Relaxed structures from a DFT study of interstitial N in Ta2O5 (C2/c)

They can include metastable forms and reference structures, such as a clean host or a free molecule. Learned potentials proposed many of the starting structures, and made any amorphous part.

A periodic cell (NO50Ta20, charge -1), relaxed in HSE06:
71
Lattice="6.4114 -7.3006 0.0282 -7.7548 -2.4335 5.341 -5.068 -7.3006 -5.3974" pbc="T T T"
Ta -0.851 -13.379 -4.115
Ta -3.67 -10.946 -3.953
O -5.532 -6.842 -4.048
Ta -3.755 -6.142 -4.025
O -1.847 -14.92 -3.369
O -1.815 -10.088 -3.404
O 2.005 -11.932 -2.831
O -4.319 -9.467 -2.833
O -0.824 -12.416 -2.562
O -7.223 -9.948 -2.638
O -0.85 -7.702 -2.476
O -3.316 -11.826 -2.039
O 3.134 -9.399 -2.018
O -3.347 -6.975 -2.043
Ta -1.436 -6.018 -1.56
Ta -7.887 -8.512 -1.476
O -6.103 -12.678 -1.355
Ta -1.463 -10.908 -1.444
O -6.122 -7.808 -1.374
Ta -4.321 -13.369 -1.278
Ta 2.105 -10.947 -1.293
O 0.321 -10.251 -1.346
Ta -4.336 -8.469 -1.286
Ta 2.093 -6.05 -1.243
O 0.338 -5.368 -1.189
O -2.513 -14.271 -0.681
O -8.911 -11.846 -0.705
O -2.501 -9.383 -0.704
O 3.92 -6.941 -0.673
O -2.463 -4.502 -0.663
O -5.051 -14.879 -0.191
O -4.999 -9.982 -0.158
O -4.906 -5.094 -0.172
O 1.445 -7.568 -0.126
O 1.418 -2.673 -0.111
O -7.865 -9.568 0.015
O -7.899 -14.338 0.089
O -1.494 -11.861 0.099
O -1.53 -6.996 0.077
O -1.477 -2.137 0.09
O -3.985 -12.461 0.628
O -10.375 -10.035 0.65
O -4.003 -7.638 0.641
O 2.42 -5.194 0.693
O -3.984 -2.747 0.652
Ta -8.531 -10.982 1.241
Ta -2.12 -8.444 1.176
O -6.677 -6.594 1.189
Ta -8.566 -6.049 1.223
Ta -2.143 -3.641 1.206
O -6.758 -11.637 1.34
O -0.371 -9.198 1.318
Ta -4.969 -10.916 1.407
Ta 1.412 -8.529 1.424
Ta -4.948 -6.059 1.396
O -0.372 -4.325 1.359
O -8.512 -7.945 1.838
O -3.168 -10.033 1.986
O -3.125 -5.161 2.023
N -9.867 -7.466 2.056
O -5.696 -9.446 2.535
O -5.629 -4.562 2.54
O 0.741 -7.03 2.561
O -2.159 -7.536 2.779
O -8.497 -5.078 2.777
O -4.653 -6.945 3.337
O -4.66 -2.082 3.345
Ta -2.793 -10.895 3.908
Ta -2.803 -6.068 3.928
O -1.015 -10.221 4.051
Ta -5.647 -3.632 4.095

A periodic cell (NO50Ta20, charge -3), relaxed in HSE06:
71
Lattice="6.4114 -7.3006 0.0282 -7.7548 -2.4335 5.341 -5.068 -7.3006 -5.3974" pbc="T T T"
Ta -0.595 -13.461 -4.194
O -5.271 -6.736 -4.088
Ta -3.628 -10.973 -3.932
O -1.825 -10.074 -3.364
O -1.758 -14.925 -3.339
O -4.341 -9.42 -2.857
O 2.184 -11.898 -2.81
O -0.663 -12.355 -2.721
O -7.286 -9.919 -2.558
O -0.804 -7.536 -2.594
O -3.389 -11.724 -2.037
O 3.071 -9.403 -1.963
O -3.268 -6.967 -1.985
O -6.034 -12.666 -1.396
Ta -1.52 -11.244 -1.361
Ta -1.482 -6.06 -1.376
Ta 2.056 -10.961 -1.252
O 0.268 -10.377 -1.328
Ta -4.321 -8.47 -1.308
Ta -8.005 -8.358 -1.327
O -6.128 -7.834 -1.316
O 0.331 -5.436 -1.274
Ta 2.133 -6.047 -1.189
Ta -4.177 -13.489 -1.146
O -1.996 -13.351 -1.004
O -8.874 -11.863 -0.731
O -2.494 -9.449 -0.672
O 3.953 -6.985 -0.648
O -2.487 -4.549 -0.593
O -5.442 -14.749 -0.219
O -4.989 -9.971 -0.114
N -9.537 -7.64 -0.072
O 1.458 -7.598 -0.106
O -4.965 -5.172 -0.136
O 1.434 -2.707 -0.118
O -7.963 -14.351 0.024
O -7.813 -9.573 0.051
O -1.491 -2.154 0.147
O -1.457 -7.088 0.161
O -1.392 -11.617 0.453
O -10.374 -10.097 0.622
O -3.977 -12.451 0.694
O -3.971 -7.651 0.671
O 2.389 -5.212 0.695
O -3.99 -2.785 0.671
Ta -8.541 -6.099 1.064
Ta -8.557 -10.998 1.235
Ta -2.104 -8.619 1.194
Ta -11.106 -8.323 1.198
O -6.776 -6.793 1.277
Ta -2.144 -3.596 1.319
O -6.772 -11.687 1.354
Ta -5.031 -10.918 1.435
O -0.306 -9.175 1.404
Ta -4.977 -6.137 1.426
O -0.369 -4.299 1.364
Ta 1.49 -8.515 1.467
O -3.178 -10.079 2.041
O -3.15 -5.201 2.022
O -9.526 -7.527 2.23
O -5.644 -4.64 2.542
O -5.672 -9.471 2.577
O 0.855 -7.04 2.622
O -2.17 -7.574 2.743
O -8.586 -5.179 2.785
O -4.672 -6.988 3.32
O -4.638 -2.132 3.347
Ta -2.77 -11.047 3.871
Ta -2.68 -6.063 3.883
O -1.011 -10.301 4.008
Ta -5.635 -3.682 4.106

A periodic cell (NO50Ta20, charge -2, net moment 1 μB), relaxed in HSE06:
71
Lattice="6.4114 -7.3006 0.0282 -7.7548 -2.4335 5.341 -5.068 -7.3006 -5.3974" pbc="T T T"
Ta -0.672 -13.428 -4.137
Ta -3.479 -5.927 -4.079
O -5.322 -6.727 -4.015
Ta -3.628 -10.993 -3.907
O -1.774 -14.944 -3.381
O -1.812 -10.038 -3.368
O 2.133 -11.888 -2.79
O -4.321 -9.452 -2.832
O -0.745 -12.342 -2.644
O -7.252 -9.948 -2.572
O -0.794 -7.532 -2.576
O -3.311 -11.772 -2.014
O 3.1 -9.406 -1.974
O -3.285 -6.955 -1.984
O -6.042 -12.674 -1.379
Ta -1.479 -10.967 -1.405
Ta -7.987 -8.434 -1.386
O -6.12 -7.853 -1.352
Ta -1.459 -6.056 -1.387
O 0.32 -10.268 -1.322
Ta -4.332 -8.45 -1.308
O 0.342 -5.427 -1.287
Ta -4.209 -13.486 -1.181
Ta 2.094 -10.947 -1.23
Ta 2.15 -6.062 -1.202
O -1.982 -13.697 -1.016
O -8.868 -11.836 -0.716
O -2.461 -9.378 -0.695
O 3.962 -6.978 -0.646
O -2.485 -4.54 -0.609
O -5.444 -14.776 -0.19
O -4.949 -9.974 -0.121
N -9.537 -7.607 -0.148
O 1.449 -7.599 -0.117
O -4.975 -5.143 -0.121
O 1.456 -2.706 -0.086
O -7.968 -14.332 0.07
O -7.789 -9.549 0.077
O -1.47 -2.181 0.127
O -1.469 -7.049 0.174
O -1.445 -11.724 0.263
O -10.37 -10.046 0.624
O -3.964 -12.478 0.67
O -3.979 -7.641 0.68
O 2.403 -5.224 0.708
O -3.971 -2.784 0.678
Ta -8.549 -6.134 1.079
Ta -8.53 -10.962 1.229
Ta -2.123 -8.551 1.24
O -6.757 -11.671 1.347
O -6.778 -6.798 1.292
Ta -2.131 -3.627 1.302
Ta -4.998 -10.93 1.419
O -0.336 -9.193 1.377
Ta 1.462 -8.532 1.444
Ta -4.985 -6.118 1.436
O -0.354 -4.328 1.369
O -3.153 -10.074 2.016
O -3.149 -5.201 2.032
O -9.58 -7.553 2.205
O -5.645 -9.478 2.569
O 0.822 -7.063 2.608
O -5.663 -4.641 2.559
O -8.574 -5.158 2.741
O -2.157 -7.561 2.791
O -4.66 -6.978 3.336
O -4.633 -2.153 3.327
Ta -2.77 -11.031 3.881
Ta -2.71 -6.044 3.927
O -1.012 -10.289 4.029
Ta -5.649 -3.681 4.125

A periodic cell (NO50Ta20, charge +3), relaxed in DD-RSH-CAM:
71
Lattice="6.4114 -7.3006 0.0282 -7.7548 -2.4335 5.341 -5.068 -7.3006 -5.3974" pbc="T T T"
Ta -0.745 -13.404 -4.14
Ta -3.52 -10.879 -4.016
O -5.347 -6.799 -4.027
Ta -3.515 -6.533 -3.729
O -1.733 -10.072 -3.393
O -1.79 -14.898 -3.344
O 2.036 -11.866 -3.052
O -4.196 -9.392 -2.873
O -0.762 -12.406 -2.61
O -7.193 -9.979 -2.614
O -0.91 -7.516 -2.642
O -3.255 -11.775 -2.062
O 3.138 -9.455 -2.025
O -3.358 -6.955 -1.926
Ta -7.862 -8.52 -1.498
Ta -1.363 -10.937 -1.439
Ta -1.355 -6.041 -1.425
Ta -4.195 -13.174 -1.287
O -6.04 -12.732 -1.334
O 0.411 -10.281 -1.328
O -6.083 -7.887 -1.348
O 0.387 -5.396 -1.337
Ta -4.349 -8.655 -1.191
Ta 2.186 -6.048 -1.213
Ta 2.181 -10.812 -0.964
O -2.612 -14.316 -0.655
O -8.836 -11.836 -0.74
O -2.432 -9.442 -0.682
O 3.989 -6.991 -0.651
O -2.439 -4.519 -0.69
O -4.962 -10.11 -0.17
O -4.893 -5.167 -0.21
O 1.5 -2.721 -0.205
O 1.486 -7.518 -0.083
O -7.859 -14.372 0.048
O -1.451 -11.981 0.048
O -7.909 -9.471 0.062
O -1.451 -7.047 0.089
O -1.464 -2.211 0.097
O -5.231 -14.624 0.341
O -10.374 -10.146 0.535
O -3.956 -7.696 0.633
O -3.901 -12.472 0.653
O 2.505 -5.182 0.68
O -3.981 -2.731 0.666
N -5.729 -13.82 1.157
Ta -8.449 -10.979 1.174
Ta -2.086 -8.529 1.215
Ta -8.534 -6.128 1.208
O -0.316 -9.184 1.334
O -6.742 -6.774 1.266
Ta -1.985 -3.7 1.279
O -6.714 -11.535 1.41
Ta -4.956 -6.147 1.361
O -0.241 -4.315 1.396
Ta -4.906 -10.912 1.516
Ta 1.399 -8.39 1.514
O -3.103 -10.079 2.016
O -9.649 -7.673 1.993
O -3.08 -5.201 1.97
O -5.593 -4.626 2.428
O -5.573 -9.444 2.562
O 0.75 -7.015 2.659
O -8.544 -5.154 2.743
O -2.113 -7.558 2.763
O -4.603 -6.955 3.302
O -4.622 -2.108 3.306
Ta -2.715 -10.956 3.93
Ta -2.756 -6.092 3.879
Ta -5.575 -3.699 3.975
O -7.365 -3.011 3.982

A periodic cell (NO50Ta20, charge +2, net moment 1 μB), relaxed in DD-RSH-CAM:
71
Lattice="6.4114 -7.3006 0.0282 -7.7548 -2.4335 5.341 -5.068 -7.3006 -5.3974" pbc="T T T"
Ta -0.809 -13.637 -4.527
O 0.984 -14.066 -4.123
Ta -3.61 -6.108 -3.983
Ta -3.58 -11.004 -3.948
O -1.749 -14.918 -3.394
O -1.713 -10.166 -3.334
O -4.193 -9.54 -2.765
O 2.107 -11.957 -2.747
O -7.199 -10.02 -2.641
O -0.828 -7.606 -2.559
O -0.605 -12.583 -2.522
N 0.329 -12.999 -1.978
O -3.149 -11.888 -2.041
O 3.15 -9.438 -2.039
O -3.32 -6.981 -2.026
Ta -7.906 -8.615 -1.505
Ta -1.556 -10.783 -1.357
O 0.309 -10.359 -1.363
O -6.118 -7.922 -1.379
Ta -1.524 -6.121 -1.445
O 0.267 -5.407 -1.415
Ta -4.291 -13.389 -1.267
O -6.06 -12.722 -1.348
Ta -4.348 -8.517 -1.254
Ta 2 -6.054 -1.322
Ta 2.127 -10.906 -1.209
O 3.99 -7.05 -0.8
O -2.437 -14.311 -0.709
O -8.858 -11.848 -0.682
O -2.456 -4.537 -0.692
O -2.451 -9.343 -0.625
O -4.927 -14.877 -0.157
O -4.914 -10.022 -0.147
O 1.492 -7.539 -0.135
O 1.498 -2.714 -0.073
O -1.465 -11.949 0.05
O -4.86 -5.054 -0.022
O -7.891 -14.363 0.114
O -7.895 -9.512 0.083
O -1.49 -7.021 0.133
O -1.446 -2.209 0.069
O -3.934 -12.525 0.628
O -10.377 -10.088 0.642
O 2.498 -5.26 0.647
O -3.94 -2.728 0.637
O -3.953 -7.653 0.665
Ta -8.491 -6.194 1.112
Ta -8.503 -10.99 1.228
Ta -2.083 -3.697 1.21
O -6.734 -11.639 1.317
O -0.348 -9.16 1.304
Ta -2.14 -8.486 1.311
O -6.714 -6.783 1.263
Ta -4.945 -10.989 1.403
Ta 1.42 -8.516 1.415
O -0.301 -4.334 1.355
Ta -4.934 -6.092 1.462
O -9.567 -7.664 1.931
O -3.102 -10.1 1.982
O -3.092 -5.22 2.041
O -5.631 -9.502 2.517
O 0.819 -7.048 2.575
O -5.613 -4.657 2.602
O -8.488 -5.228 2.71
O -2.127 -7.57 2.866
O -4.63 -2.121 3.312
O -4.626 -6.997 3.357
Ta -2.697 -11.123 3.803
O -0.988 -10.318 3.996
Ta -2.779 -6.064 3.965
Ta -5.63 -3.66 4.124

A periodic cell (NO50Ta20, charge +1), relaxed in DD-RSH-CAM:
71
Lattice="6.4114 -7.3006 0.0282 -7.7548 -2.4335 5.341 -5.068 -7.3006 -5.3974" pbc="T T T"
Ta -0.797 -13.472 -4.102
O -5.414 -6.822 -3.987
Ta -3.619 -10.941 -3.93
Ta -3.692 -6.072 -3.865
O -1.754 -14.897 -3.331
O -1.804 -10.047 -3.334
O -4.288 -9.499 -2.798
O -0.776 -12.367 -2.643
O 2.111 -11.985 -2.568
O -7.213 -9.954 -2.602
O -0.804 -7.505 -2.579
O -3.319 -11.879 -2.027
O 3.115 -9.384 -1.995
O -3.31 -6.977 -2.05
O -6.109 -12.6 -1.58
Ta -1.444 -10.941 -1.451
Ta -7.875 -8.513 -1.433
Ta -1.458 -6.032 -1.435
O 0.304 -10.251 -1.298
Ta -4.323 -8.515 -1.254
O -6.097 -7.846 -1.336
O 0.337 -5.404 -1.322
Ta -4.374 -13.334 -1.234
Ta 2.119 -6.059 -1.212
Ta 2.094 -10.89 -1.147
O -2.538 -14.299 -0.656
O -8.849 -11.887 -0.677
O -2.48 -9.412 -0.689
O 4.006 -6.908 -0.646
O -2.451 -4.502 -0.639
O -5.083 -15.189 -0.446
O -4.96 -9.988 -0.11
O 1.469 -2.676 -0.078
O -7.254 -14.39 -0.014
O 1.516 -7.499 -0.047
O -4.978 -5.071 -0.038
O -1.485 -11.938 0.081
O -7.884 -9.488 0.093
O -1.494 -7.038 0.069
O -1.471 -2.12 0.106
N -5.896 -14.294 0.297
O -3.972 -12.503 0.64
O -10.365 -10.068 0.629
O -3.978 -7.622 0.649
O 2.62 -5.118 0.647
O -3.952 -2.72 0.697
Ta -8.571 -10.935 1.245
Ta -2.152 -8.522 1.209
Ta -8.569 -6.082 1.193
Ta -2.08 -3.577 1.219
O -6.769 -11.601 1.338
O -0.354 -9.17 1.322
O -6.791 -6.772 1.32
O -0.319 -4.29 1.305
Ta -5.009 -10.947 1.445
Ta -5.037 -6.109 1.433
Ta 1.385 -8.501 1.497
O -3.14 -10.053 2.006
O -9.622 -7.604 1.952
O -3.114 -5.166 1.999
O -5.61 -9.46 2.58
O 0.808 -7.014 2.59
O -5.602 -4.644 2.615
O -2.142 -7.531 2.728
O -8.581 -5.118 2.747
O -4.632 -2.095 3.338
O -4.585 -6.961 3.36
Ta -2.8 -5.959 3.746
Ta -2.799 -10.923 3.886
O -1.015 -10.303 3.994
Ta -5.657 -3.626 4.139

A periodic cell (NO50Ta20, net moment 1 μB), relaxed in DD-RSH-CAM:
71
Lattice="6.4114 -7.3006 0.0282 -7.7548 -2.4335 5.341 -5.068 -7.3006 -5.3974" pbc="T T T"
N 1.107 -13.908 -4.129
Ta -0.85 -13.384 -4.141
Ta -3.632 -10.934 -3.951
Ta -3.37 -5.973 -3.962
O -5.986 -7.612 -3.835
O -1.768 -10.055 -3.376
O -1.962 -14.917 -3.29
O 2.202 -11.899 -2.791
O -4.243 -9.477 -2.785
O -0.795 -12.44 -2.576
O -7.211 -9.937 -2.646
O -0.787 -7.542 -2.594
O -3.264 -11.823 -2.042
O 3.132 -9.399 -2.016
O -3.253 -6.956 -2.022
Ta -1.423 -10.907 -1.486
Ta -7.856 -8.478 -1.482
O -6.08 -12.687 -1.36
O 0.357 -10.28 -1.378
Ta -1.418 -6.093 -1.401
Ta -4.301 -13.33 -1.307
Ta -4.272 -8.481 -1.251
O -6.068 -7.854 -1.298
Ta 2.124 -6.074 -1.253
O 0.349 -5.409 -1.323
Ta 2.139 -10.935 -1.239
O -2.444 -14.238 -0.678
O -8.876 -11.816 -0.716
O -2.432 -9.388 -0.686
O 3.941 -6.969 -0.661
O -2.451 -4.561 -0.685
O -4.895 -14.819 -0.149
O -4.912 -9.978 -0.128
O 1.461 -7.553 -0.101
O -4.937 -5.112 -0.138
O 1.466 -2.663 -0.088
O -1.491 -2.25 0.023
O -7.916 -14.304 0.068
O -1.432 -11.867 0.083
O -7.892 -9.469 0.058
O -1.434 -7.048 0.134
O -10.336 -10.044 0.623
O -3.963 -2.758 0.646
O -3.938 -12.477 0.651
O -3.936 -7.616 0.655
O 2.438 -5.186 0.68
Ta -8.508 -10.948 1.195
Ta -8.467 -6.019 1.159
Ta -2.124 -3.653 1.238
O -6.737 -11.609 1.293
Ta -2.109 -8.531 1.261
O -6.721 -6.727 1.304
Ta -4.956 -10.957 1.405
O -0.351 -9.196 1.369
Ta -4.941 -6.072 1.414
O -0.338 -4.297 1.359
Ta 1.441 -8.509 1.451
O -3.134 -10.054 2.004
O -9.437 -7.603 1.984
O -3.13 -5.18 1.992
O -5.62 -9.481 2.551
O 0.701 -7.03 2.585
O -5.613 -4.608 2.56
O -8.528 -5.078 2.719
O -2.148 -7.542 2.792
O -4.629 -6.965 3.333
O -4.646 -2.102 3.357
Ta -2.792 -10.942 3.901
Ta -2.795 -6.066 3.935
O -1.019 -10.282 4.049
Ta -5.636 -3.623 4.094

A periodic cell (NO50Ta20, charge -1), relaxed in DD-RSH-CAM:
71
Lattice="6.4114 -7.3006 0.0282 -7.7548 -2.4335 5.341 -5.068 -7.3006 -5.3974" pbc="T T T"
Ta -0.854 -13.376 -4.124
O -5.528 -6.806 -4.051
Ta -3.748 -6.136 -4.014
Ta -3.667 -10.943 -3.947
O -1.844 -14.912 -3.363
O -1.816 -10.079 -3.398
O 2.022 -11.938 -2.812
O -4.304 -9.477 -2.815
O -7.243 -9.94 -2.655
O -0.837 -12.405 -2.583
O -0.868 -7.686 -2.501
O -3.32 -11.834 -2.046
O 3.13 -9.405 -2.023
O -3.355 -6.984 -2.049
Ta -1.432 -6.019 -1.563
Ta -1.468 -10.914 -1.453
Ta -7.891 -8.517 -1.481
O -6.103 -12.71 -1.358
O -6.121 -7.842 -1.373
Ta -4.318 -13.375 -1.267
Ta 2.107 -10.949 -1.286
O 0.317 -10.278 -1.347
Ta -4.332 -8.474 -1.28
Ta 2.101 -6.055 -1.237
O 0.342 -5.402 -1.191
O -2.51 -14.276 -0.679
O -8.911 -11.853 -0.702
O -2.498 -9.39 -0.698
O 3.922 -6.949 -0.667
O -2.464 -4.507 -0.659
O -5.037 -14.876 -0.173
O -4.894 -5.085 -0.154
O -4.984 -9.974 -0.136
O 1.464 -7.558 -0.104
O 1.432 -2.666 -0.094
O -7.891 -9.566 0.006
O -7.913 -14.347 0.068
O -1.508 -11.874 0.075
O -1.544 -7.008 0.06
O -1.495 -2.145 0.073
O -3.987 -12.46 0.627
O -10.383 -10.032 0.644
O -4.001 -7.628 0.633
O -3.987 -2.741 0.648
O 2.422 -5.185 0.686
Ta -8.538 -10.979 1.231
Ta -2.123 -8.443 1.168
O -6.675 -6.573 1.2
Ta -8.566 -6.046 1.217
Ta -2.148 -3.638 1.199
O -6.763 -11.604 1.338
O -0.368 -9.163 1.316
Ta -4.965 -10.917 1.414
Ta 1.417 -8.524 1.432
Ta -4.947 -6.057 1.401
O -0.373 -4.292 1.352
O -8.506 -7.922 1.847
O -3.17 -10.03 1.992
O -3.126 -5.154 2.025
N -9.851 -7.465 2.066
O -5.676 -9.459 2.556
O 0.757 -7.038 2.582
O -5.613 -4.573 2.559
O -2.173 -7.524 2.757
O -8.513 -5.068 2.757
O -4.652 -6.952 3.329
O -4.662 -2.09 3.341
Ta -2.798 -10.903 3.901
Ta -2.807 -6.073 3.921
O -1.017 -10.253 4.048
Ta -5.646 -3.637 4.101

A periodic cell (NO50Ta20, charge -3), relaxed in DD-RSH-CAM:
71
Lattice="6.4114 -7.3006 0.0282 -7.7548 -2.4335 5.341 -5.068 -7.3006 -5.3974" pbc="T T T"
Ta -0.596 -13.462 -4.202
O -5.278 -6.718 -4.088
Ta -3.626 -10.964 -3.924
O -1.825 -10.064 -3.365
O -1.759 -14.923 -3.336
O 2.195 -11.912 -2.793
O -4.327 -9.427 -2.831
O -0.694 -12.359 -2.733
O -7.295 -9.917 -2.58
O -0.819 -7.525 -2.618
O -3.377 -11.729 -2.049
O 3.073 -9.415 -1.972
O -3.269 -6.976 -1.979
O -6.043 -12.69 -1.4
Ta -1.529 -11.25 -1.367
Ta -1.486 -6.065 -1.385
O 0.273 -10.417 -1.333
Ta -4.32 -8.472 -1.295
Ta -8.003 -8.372 -1.34
O -6.131 -7.853 -1.312
O 0.329 -5.468 -1.277
Ta 2.063 -10.969 -1.248
Ta 2.133 -6.053 -1.18
Ta -4.174 -13.487 -1.142
O -2.005 -13.34 -0.997
O -8.876 -11.87 -0.725
O -2.499 -9.452 -0.66
O 3.949 -6.988 -0.641
O -2.483 -4.559 -0.593
O -5.425 -14.731 -0.192
O -4.979 -9.961 -0.092
N -9.526 -7.632 -0.067
O 1.47 -7.588 -0.083
O -4.949 -5.164 -0.117
O 1.448 -2.691 -0.099
O -7.963 -14.367 0.004
O -7.827 -9.581 0.029
O -1.473 -7.097 0.142
O -1.506 -2.166 0.126
O -1.402 -11.616 0.443
O -10.368 -10.086 0.611
O -3.978 -12.446 0.684
O -3.975 -7.643 0.671
O 2.378 -5.192 0.681
O -3.989 -2.78 0.668
Ta -8.54 -6.088 1.06
Ta -8.559 -10.998 1.228
Ta -2.104 -8.61 1.187
Ta -11.095 -8.323 1.204
O -6.775 -6.765 1.273
Ta -2.146 -3.594 1.308
O -6.771 -11.654 1.353
Ta -5.024 -10.915 1.444
O -0.308 -9.151 1.399
Ta -4.973 -6.133 1.434
O -0.367 -4.264 1.366
Ta 1.492 -8.514 1.472
O -3.173 -10.072 2.046
O -3.149 -5.195 2.029
O -9.529 -7.528 2.23
O -5.657 -9.485 2.597
O 0.872 -7.054 2.644
O -5.631 -4.648 2.558
O -2.18 -7.565 2.73
O -8.602 -5.167 2.771
O -4.681 -6.999 3.313
O -4.642 -2.134 3.347
Ta -2.773 -11.047 3.865
Ta -2.683 -6.066 3.875
O -1.009 -10.329 4.008
Ta -5.633 -3.688 4.111

A periodic cell (NO50Ta20, charge -2, net moment 1 μB), relaxed in DD-RSH-CAM:
71
Lattice="6.4114 -7.3006 0.0282 -7.7548 -2.4335 5.341 -5.068 -7.3006 -5.3974" pbc="T T T"
Ta -0.676 -13.421 -4.14
Ta -3.477 -5.925 -4.074
O -5.328 -6.701 -4.013
Ta -3.625 -10.987 -3.9
O -1.774 -14.938 -3.377
O -1.809 -10.029 -3.362
O 2.146 -11.898 -2.772
O -4.305 -9.462 -2.81
O -0.766 -12.339 -2.655
O -7.265 -9.941 -2.592
O -0.809 -7.524 -2.597
O -3.303 -11.782 -2.022
O 3.102 -9.416 -1.981
O -3.288 -6.965 -1.987
O -6.05 -12.702 -1.382
Ta -1.481 -10.967 -1.414
Ta -7.985 -8.44 -1.395
Ta -1.465 -6.063 -1.399
O 0.323 -10.3 -1.324
Ta -4.331 -8.455 -1.298
O -6.118 -7.88 -1.349
O 0.339 -5.461 -1.288
Ta -4.212 -13.492 -1.173
Ta 2.099 -10.954 -1.225
Ta 2.15 -6.068 -1.195
O -1.977 -13.711 -1.012
O -8.869 -11.846 -0.709
O -2.461 -9.385 -0.688
O 3.959 -6.982 -0.638
O -2.483 -4.548 -0.606
O -5.439 -14.761 -0.166
O -4.935 -9.965 -0.1
N -9.532 -7.604 -0.144
O 1.463 -7.591 -0.097
O -4.959 -5.133 -0.102
O 1.471 -2.695 -0.068
O -7.976 -14.344 0.052
O -7.803 -9.558 0.058
O -1.485 -2.19 0.107
O -1.459 -11.73 0.243
O -1.485 -7.057 0.153
O -10.37 -10.04 0.617
O -3.963 -12.472 0.662
O -3.979 -7.633 0.675
O 2.4 -5.212 0.698
O -3.971 -2.776 0.671
Ta -8.549 -6.126 1.074
Ta -8.532 -10.957 1.221
Ta -2.125 -8.544 1.233
O -6.756 -11.638 1.347
O -6.776 -6.765 1.291
Ta -2.134 -3.623 1.293
Ta -4.992 -10.927 1.427
O -0.337 -9.162 1.375
Ta -4.982 -6.113 1.443
O -0.353 -4.293 1.369
Ta 1.464 -8.529 1.451
O -3.15 -10.066 2.022
O -3.148 -5.193 2.038
O -9.582 -7.549 2.208
O -5.629 -9.489 2.587
O 0.836 -7.074 2.626
O -5.646 -4.648 2.578
O -8.588 -5.147 2.726
O -2.169 -7.553 2.774
O -4.664 -6.989 3.328
O -4.634 -2.157 3.325
Ta -2.774 -11.032 3.875
Ta -2.716 -6.051 3.92
O -1.011 -10.322 4.028
Ta -5.644 -3.684 4.132

A periodic cell (NO50Ta20, net moment 1 μB), relaxed in HSE06:
71
Lattice="6.4114 -7.3006 0.0282 -7.7548 -2.4335 5.341 -5.068 -7.3006 -5.3974" pbc="T T T"
Ta -0.763 -13.448 -4.079
O -5.396 -6.814 -4.064
Ta -3.616 -6.105 -3.974
Ta -3.623 -10.997 -3.948
O -1.809 -14.954 -3.362
O -1.765 -10.075 -3.392
O 2.135 -11.915 -2.816
O -4.284 -9.524 -2.796
O -0.683 -12.448 -2.563
O -7.229 -9.995 -2.628
O -0.781 -7.568 -2.57
O -3.104 -11.855 -2.102
O 3.137 -9.407 -1.995
O -3.281 -6.976 -2.017
O -5.503 -11.828 -1.588
Ta -7.847 -8.528 -1.467
Ta -1.435 -10.955 -1.443
O 0.352 -10.238 -1.373
O -6.074 -7.838 -1.389
Ta -1.466 -6.09 -1.437
Ta -4.22 -13.377 -1.265
N -6.188 -12.848 -1.265
Ta 2.107 -10.934 -1.27
Ta -4.288 -8.504 -1.273
O 0.311 -5.405 -1.333
Ta 2.052 -6.147 -1.189
O -2.439 -14.277 -0.685
O -8.89 -11.848 -0.715
O -2.449 -9.403 -0.684
O 3.937 -6.984 -0.656
O -2.476 -4.544 -0.692
O -4.992 -5.129 -0.183
O -4.919 -14.908 -0.15
O -4.935 -9.914 -0.058
O 1.411 -7.613 -0.098
O 1.467 -2.708 -0.102
O -7.914 -14.38 0.118
O -1.445 -11.905 0.122
O -7.858 -9.495 0.08
O -1.458 -7.045 0.127
O -1.482 -2.182 0.12
O -10.355 -10.094 0.639
O -3.943 -12.503 0.662
O -3.958 -7.612 0.663
O 2.447 -5.239 0.688
O -3.982 -2.788 0.661
Ta -8.525 -10.983 1.224
Ta -2.137 -8.539 1.242
Ta -8.534 -6.098 1.231
Ta -2.142 -3.693 1.227
O -6.733 -11.652 1.286
O -6.761 -6.79 1.292
O -0.345 -4.344 1.268
Ta -4.962 -10.963 1.439
O -0.357 -9.223 1.377
Ta -4.995 -6.079 1.366
Ta 1.421 -8.569 1.481
O -3.13 -10.077 2.011
O -9.536 -7.643 1.972
O -3.157 -5.22 1.992
O -5.639 -4.615 2.546
O -5.657 -9.515 2.578
O 0.779 -7.017 2.557
O -2.189 -7.587 2.809
O -8.53 -5.129 2.78
O -4.746 -6.996 3.327
O -4.644 -2.103 3.357
Ta -2.793 -10.94 3.945
Ta -3.042 -6.201 3.943
O -1.014 -10.26 4.05
Ta -5.657 -3.65 4.112
